Relaxed surfaces of SbNi3 (P-4m2)

Miller indices refer to the conventional cell with roughly a = 3.7 Å, c = 12.2 Å. A slab's termination, or an adsorbate's site, needn't be the most stable one. Unless it was free, the lattice is the bulk crystal's, which may come from another functional.

A (001) slab (18 Ni and 6 Sb atoms, net moment 0.2 μB), relaxed in r2SCAN:
24
Lattice="3.5964 0 0 0 3.5964 0 0 0 38.3449" pbc="T T F"
Sb 1.798 0 7.141
Ni 0 0 8.893
Ni 1.798 1.798 8.915
Ni 1.798 0 10.587
Ni 0 1.798 10.569
Sb 0 0 12.454
Ni 1.798 1.798 12.451
Ni 1.798 0 14.336
Ni 0 1.798 14.321
Ni 0 0 16.016
Ni 1.798 1.798 15.996
Sb 0 1.798 17.766
Sb 1.798 0 20.579
Ni 0 0 22.329
Ni 1.798 1.798 22.349
Ni 1.798 0 24.024
Ni 0 1.798 24.009
Sb 0 0 25.891
Ni 1.798 1.798 25.894
Ni 1.798 0 27.776
Ni 0 1.798 27.758
Ni 1.798 1.798 29.43
Ni 0 0 29.452
Sb 0 1.798 31.204

A (001) slab with F added as an adsorbate (1 F, 72 Ni and 24 Sb atoms, net moment 0.3 μB), relaxed in r2SCAN with the first 48 atoms held:
97
Lattice="7.1927 0 0 0 7.1927 0 0 0 38.3449" pbc="T T F"
Sb 1.798 0 5.891
Sb 5.395 0 5.891
Sb 1.798 3.596 5.891
Sb 5.395 3.596 5.891
Ni 0 0 7.643
Ni 3.596 0 7.643
Ni 0 3.596 7.643
Ni 3.596 3.596 7.643
Ni 1.798 1.798 7.665
Ni 5.395 1.798 7.665
Ni 1.798 5.395 7.665
Ni 5.395 5.395 7.665
Ni 1.798 0 9.337
Ni 5.395 0 9.337
Ni 0 1.798 9.319
Ni 3.596 1.798 9.319
Ni 1.798 3.596 9.337
Ni 5.395 3.596 9.337
Ni 0 5.395 9.319
Ni 3.596 5.395 9.319
Sb 0 0 11.204
Sb 3.596 0 11.204
Ni 1.798 1.798 11.201
Ni 5.395 1.798 11.201
Sb 0 3.596 11.204
Sb 3.596 3.596 11.204
Ni 1.798 5.395 11.201
Ni 5.395 5.395 11.201
Ni 1.798 0 13.086
Ni 5.395 0 13.086
Ni 0 1.798 13.071
Ni 3.596 1.798 13.071
Ni 1.798 3.596 13.086
Ni 5.395 3.596 13.086
Ni 0 5.395 13.071
Ni 3.596 5.395 13.071
Ni 1.798 1.798 14.746
Ni 5.395 1.798 14.746
Ni 1.798 5.395 14.746
Ni 5.395 5.395 14.746
Ni 0 0 14.766
Ni 3.596 0 14.766
Ni 0 3.596 14.766
Ni 3.596 3.596 14.766
Sb 0 1.798 16.516
Sb 3.596 1.798 16.516
Sb 0 5.395 16.516
Sb 3.596 5.395 16.516
Sb 1.796 -0.001 19.345
Sb 5.392 0 19.345
Sb 1.796 3.597 19.345
Sb 5.392 3.597 19.345
Ni 3.594 0.002 21.096
Ni 7.19 0.002 21.094
Ni 1.794 1.798 21.114
Ni 5.393 1.798 21.114
Ni 3.594 3.594 21.096
Ni 7.19 3.595 21.094
Ni 1.796 5.395 21.116
Ni 5.392 5.395 21.115
Ni 1.794 0.002 22.789
Ni 5.394 0.001 22.789
Ni 3.594 1.798 22.776
Ni 7.19 1.798 22.781
Ni 1.794 3.595 22.789
Ni 5.394 3.595 22.789
Ni 3.594 5.395 22.773
Ni 7.19 5.395 22.773
Ni 1.798 5.395 24.65
Ni 5.39 5.395 24.65
Ni 1.795 1.798 24.662
Ni 5.393 1.798 24.661
Sb 3.594 3.597 24.657
Sb 7.19 3.598 24.661
Sb 3.594 7.192 24.657
Sb 7.19 7.191 24.661
Ni 1.795 0 26.541
Ni 5.393 0 26.541
Ni 3.594 1.798 26.522
Ni 7.19 1.798 26.539
Ni 1.795 3.596 26.541
Ni 5.393 3.596 26.541
Ni 3.594 5.395 26.523
Ni 7.19 5.395 26.518
Ni 1.838 1.798 28.214
Ni 5.349 1.798 28.214
Ni 3.594 3.601 28.22
Ni 7.191 3.642 28.234
Ni 1.799 5.395 28.198
Ni 5.389 5.395 28.198
Ni 7.191 7.147 28.234
Ni 3.594 7.188 28.22
Sb 7.191 1.798 29.829
Sb 3.593 1.798 30.005
Sb 3.594 5.395 29.976
Sb 7.191 5.395 30.003
F 0.014 1.798 31.779

A (001) slab with F added as an adsorbate (1 F, 72 Ni and 24 Sb atoms, net moment 0.9 μB), relaxed in r2SCAN with the first 48 atoms held:
97
Lattice="7.1927 0 0 0 7.1927 0 0 0 38.3449" pbc="T T F"
Sb 1.798 0 5.891
Sb 5.395 0 5.891
Sb 1.798 3.596 5.891
Sb 5.395 3.596 5.891
Ni 0 0 7.643
Ni 3.596 0 7.643
Ni 0 3.596 7.643
Ni 3.596 3.596 7.643
Ni 1.798 1.798 7.665
Ni 5.395 1.798 7.665
Ni 1.798 5.395 7.665
Ni 5.395 5.395 7.665
Ni 1.798 0 9.337
Ni 5.395 0 9.337
Ni 0 1.798 9.319
Ni 3.596 1.798 9.319
Ni 1.798 3.596 9.337
Ni 5.395 3.596 9.337
Ni 0 5.395 9.319
Ni 3.596 5.395 9.319
Sb 0 0 11.204
Sb 3.596 0 11.204
Ni 1.798 1.798 11.201
Ni 5.395 1.798 11.201
Sb 0 3.596 11.204
Sb 3.596 3.596 11.204
Ni 1.798 5.395 11.201
Ni 5.395 5.395 11.201
Ni 1.798 0 13.086
Ni 5.395 0 13.086
Ni 0 1.798 13.071
Ni 3.596 1.798 13.071
Ni 1.798 3.596 13.086
Ni 5.395 3.596 13.086
Ni 0 5.395 13.071
Ni 3.596 5.395 13.071
Ni 1.798 1.798 14.746
Ni 5.395 1.798 14.746
Ni 1.798 5.395 14.746
Ni 5.395 5.395 14.746
Ni 0 0 14.766
Ni 3.596 0 14.766
Ni 0 3.596 14.766
Ni 3.596 3.596 14.766
Sb 0 1.798 16.516
Sb 3.596 1.798 16.516
Sb 0 5.395 16.516
Sb 3.596 5.395 16.516
Sb 1.797 0 19.338
Sb 5.395 0 19.338
Sb 1.798 3.596 19.337
Sb 5.394 3.596 19.337
Ni 0 0 21.087
Ni 3.596 0 21.086
Ni 1.798 1.798 21.106
Ni 5.395 1.798 21.106
Ni 0 3.596 21.085
Ni 3.596 3.596 21.087
Ni 1.798 5.394 21.106
Ni 5.395 5.394 21.106
Ni 1.8 0 22.78
Ni 5.393 0 22.78
Ni 0 1.8 22.766
Ni 3.596 1.798 22.768
Ni 1.798 3.596 22.781
Ni 5.395 3.596 22.781
Ni 0 5.393 22.766
Ni 3.596 5.394 22.768
Sb 0 0 24.643
Ni 1.802 1.796 24.649
Ni 5.391 1.796 24.649
Sb 0 3.596 24.647
Ni 1.802 5.396 24.649
Ni 5.391 5.396 24.649
Sb 3.596 0 24.655
Sb 3.596 3.596 24.653
Ni 1.803 0 26.541
Ni 5.39 0 26.541
Ni 0 1.781 26.494
Ni 3.596 1.794 26.53
Ni 1.807 3.596 26.53
Ni 5.385 3.596 26.53
Ni 0 5.412 26.494
Ni 3.596 5.398 26.53
Ni 0 3.596 28.112
Ni 0 0 28.195
Ni 3.596 0 28.224
Ni 1.781 1.799 28.205
Ni 5.412 1.799 28.205
Ni 3.596 3.596 28.22
Ni 1.781 5.394 28.205
Ni 5.412 5.394 28.205
Sb 0 1.822 29.986
Sb 3.596 1.797 29.967
Sb 0 5.371 29.986
Sb 3.596 5.396 29.967
F 0 0 31.312
